Relaxed crystal structures

HfTi5C4 (C2/m), relaxed in r2SCAN:
{"group": "C2/m", "cell": {"a": 13.464, "b": 3.132, "c": 6.217, "beta": 104.72}, "sites": [["Hf", "2a", 0, 0, 0], ["Ti", "2c", 0, 0, 0.5], ["Ti", "4i", 0.334, 0, 0.1443], ["Ti", "4i", 0.3346, 0, 0.6784], ["C", "4i", 0.1738, 0, 0.098], ["C", "4i", 0.4971, 0, 0.7349]]}

Sc3HfN3 (Pm-3m), relaxed in r2SCAN:
{"group": "Pm-3m", "cell": {"a": 4.505}, "sites": [["Hf", "1a", 0, 0, 0], ["Sc", "3c", 0, 0.5, 0.5], ["N", "3d", 0.5, 0, 0]]}

Ca2Hf3C3O2 (I4/mmm), relaxed in r2SCAN:
{"group": "I4/mmm", "cell": {"a": 3.3, "c": 23.872}, "sites": [["Hf", "2a", 0, 0, 0], ["C", "2b", 0, 0, 0.5], ["C", "4e", 0, 0, 0.0963], ["Ca", "4e", 0, 0, 0.1995], ["O", "4e", 0, 0, 0.3039], ["Hf", "4e", 0, 0, 0.4036]]}

Sr2Hf7C7O2 (I4/mmm), relaxed in r2SCAN:
{"group": "I4/mmm", "cell": {"a": 3.332, "c": 43.668}, "sites": [["Hf", "2a", 0, 0, 0], ["C", "2b", 0, 0, 0.5], ["C", "4e", 0, 0, 0.0529], ["Hf", "4e", 0, 0, 0.1054], ["C", "4e", 0, 0, 0.1582], ["Sr", "4e", 0, 0, 0.2175], ["O", "4e", 0, 0, 0.2881], ["Hf", "4e", 0, 0, 0.3419], ["C", "4e", 0, 0, 0.394], ["Hf", "4e", 0, 0, 0.4472]]}

Ca2HfZr2C3O2 (I4/mmm), relaxed in r2SCAN:
{"group": "I4/mmm", "cell": {"a": 3.324, "c": 24.003}, "sites": [["Hf", "2a", 0, 0, 0], ["C", "2b", 0, 0, 0.5], ["C", "4e", 0, 0, 0.0959], ["Ca", "4e", 0, 0, 0.2], ["O", "4e", 0, 0, 0.3028], ["Zr", "4e", 0, 0, 0.4034]]}

Ca2Y2HfCO2N2 (I4/mmm), relaxed in r2SCAN:
{"group": "I4/mmm", "cell": {"a": 3.387, "c": 24.223}, "sites": [["Hf", "2a", 0, 0, 0], ["C", "2b", 0, 0, 0.5], ["N", "4e", 0, 0, 0.0956], ["Ca", "4e", 0, 0, 0.2003], ["O", "4e", 0, 0, 0.2998], ["Y", "4e", 0, 0, 0.4011]]}

Sr2Y2HfCO2N2 (I4/mmm), relaxed in r2SCAN:
{"group": "I4/mmm", "cell": {"a": 3.472, "c": 25.106}, "sites": [["Hf", "2a", 0, 0, 0], ["C", "2b", 0, 0, 0.5], ["N", "4e", 0, 0, 0.0906], ["Sr", "4e", 0, 0, 0.1969], ["O", "4e", 0, 0, 0.3059], ["Y", "4e", 0, 0, 0.4057]]}

CaY2HfCON2 (P4/nmm), relaxed in r2SCAN:
{"group": "P4/nmm", "origin": 2, "cell": {"a": 3.391, "c": 19.34}, "sites": [["Hf", "2c", 0.25, 0.25, 0.0599], ["N", "2c", 0.25, 0.25, 0.1814], ["Y", "2c", 0.25, 0.25, 0.3111], ["O", "2c", 0.25, 0.25, 0.4366], ["Ca", "2c", 0.25, 0.25, 0.5619], ["N", "2c", 0.25, 0.25, 0.6893], ["Y", "2c", 0.25, 0.25, 0.8163], ["C", "2c", 0.25, 0.25, 0.9421]]}

CaLaYHfCON2 (P4/nmm), relaxed in r2SCAN:
{"group": "P4/nmm", "origin": 2, "cell": {"a": 3.471, "c": 19.909}, "sites": [["Hf", "2c", 0.25, 0.25, 0.0579], ["N", "2c", 0.25, 0.25, 0.1734], ["La", "2c", 0.25, 0.25, 0.3077], ["O", "2c", 0.25, 0.25, 0.442], ["Ca", "2c", 0.25, 0.25, 0.5594], ["N", "2c", 0.25, 0.25, 0.7], ["Y", "2c", 0.25, 0.25, 0.8235], ["C", "2c", 0.25, 0.25, 0.9443]]}

Ca2Y2HfCO2N2 (R3m), relaxed in r2SCAN:
{"group": "R3m", "cell": {"a": 3.396, "c": 41.995}, "sites": [["Hf", "3a", 0, 0, 0], ["C", "3a", 0, 0, 0.6977], ["Y", "3a", 0, 0, 0.3987], ["N", "3a", 0, 0, 0.1042], ["Y", "3a", 0, 0, 0.8001], ["O", "3a", 0, 0, 0.5011], ["Ca", "3a", 0, 0, 0.203], ["O", "3a", 0, 0, 0.9001], ["Ca", "3a", 0, 0, 0.6022], ["N", "3a", 0, 0, 0.3048]]}

Ca2Y2HfCO2N2 (P4/nmm), relaxed in r2SCAN:
{"group": "P4/nmm", "origin": 2, "cell": {"a": 3.391, "c": 24.136}, "sites": [["Hf", "2c", 0.25, 0.25, 0.048], ["N", "2c", 0.25, 0.25, 0.1454], ["Y", "2c", 0.25, 0.25, 0.2493], ["O", "2c", 0.25, 0.25, 0.35], ["Ca", "2c", 0.25, 0.25, 0.4503], ["O", "2c", 0.25, 0.25, 0.5494], ["Ca", "2c", 0.25, 0.25, 0.649], ["N", "2c", 0.25, 0.25, 0.751], ["Y", "2c", 0.25, 0.25, 0.8529], ["C", "2c", 0.25, 0.25, 0.9536]]}
